Relaxed structures: In0.3125Ga0.6875As0.1875Sb0.8125/Al0.75Ga0.25Sb on GaSb(001)

Each layer is strained to the substrate's lattice, and an alloy is one quasirandom cell.

A superlattice of the two layers (Al19As4Ga20In9Sb44), relaxed in r2SCAN:
96
Lattice="8.6394 0 0 0 8.6394 0 0 0 37.1802" pbc="T T T"
Ga 8.579 4.357 0.847
In 0.053 8.638 0.755
In 4.263 8.63 0.765
In 4.39 4.343 0.852
As 6.583 4.409 2.318
Sb 2.073 4.322 2.437
Sb 6.483 8.556 2.387
Sb 2.152 0.015 2.576
Ga 6.506 6.371 3.827
In 6.518 2.27 3.869
Ga 2.132 2.219 4.043
Ga 2.146 6.437 4.014
Sb 4.389 6.422 5.423
Sb 4.292 2.203 5.539
Sb 8.578 6.438 5.459
Sb 0.036 2.19 5.625
Ga 4.354 8.601 6.947
Ga 8.617 8.575 7.001
Ga 4.432 4.349 7.058
Ga 8.528 4.378 7.105
Sb 2.18 4.431 8.443
As 6.459 4.352 8.517
Sb 2.176 8.519 8.47
Sb 6.475 8.634 8.533
Ga 6.491 2.287 9.921
In 2.13 2.184 10.036
Ga 6.405 6.383 9.992
Ga 2.25 6.439 10.089
As 4.347 6.424 11.409
Sb 4.445 2.191 11.537
Sb 8.626 6.37 11.499
Sb 8.498 2.299 11.627
In 4.349 8.492 13.025
In 8.613 8.609 13.128
In 4.398 4.446 13.157
Ga 8.541 4.388 13.239
Sb 2.082 4.341 14.749
As 6.549 4.461 14.703
Sb 6.449 8.504 14.81
Sb 2.19 8.626 14.797
In 6.478 2.284 16.195
Ga 2.173 2.18 16.28
Ga 6.503 6.35 16.289
Ga 2.144 6.464 16.311
Sb 4.327 6.421 17.807
Sb 8.638 6.45 17.843
Sb 0.073 2.167 17.859
Sb 4.257 2.198 17.871
Al 4.324 8.614 19.33
Al 0.027 4.313 19.402
Ga 4.294 4.328 19.407
Al 8.636 8.625 19.364
Sb 6.471 4.311 20.907
Sb 2.171 8.616 20.898
Sb 6.469 8.637 20.898
Sb 2.168 4.328 20.961
Al 6.473 6.476 22.447
Al 2.169 2.138 22.453
Al 6.47 2.153 22.452
Al 2.164 6.488 22.486
Sb 4.32 2.153 24.007
Sb 8.638 2.152 23.984
Sb 4.33 6.48 24.014
Sb 8.626 6.479 24.001
Ga 4.324 0 25.537
Al 8.632 0.002 25.538
Ga 4.322 4.314 25.534
Al 8.635 4.31 25.534
Sb 6.466 0.004 27.075
Sb 2.169 4.319 27.064
Sb 6.467 4.309 27.078
Sb 2.17 8.636 27.062
Al 2.171 2.157 28.601
Ga 6.459 2.153 28.606
Al 2.171 6.479 28.608
Al 6.464 6.481 28.615
Sb 8.628 2.151 30.115
Sb -0.001 6.488 30.135
Sb 4.323 2.152 30.161
Sb 4.316 6.491 30.175
Al 8.625 4.313 31.648
Al 0.001 0.008 31.681
Al 4.315 0.008 31.741
Ga 4.326 4.316 31.672
Sb 2.155 4.308 33.171
Sb 6.477 4.321 33.206
Sb 2.129 0.019 33.274
Sb 6.506 0.006 33.255
Al 2.135 6.436 34.743
Al 2.134 2.214 34.793
Al 6.5 2.183 34.78
Al 6.497 6.466 34.774
Sb 4.302 6.458 36.238
Sb 4.323 2.191 36.272
Sb 0.012 6.379 36.327
Sb 8.629 2.291 36.368
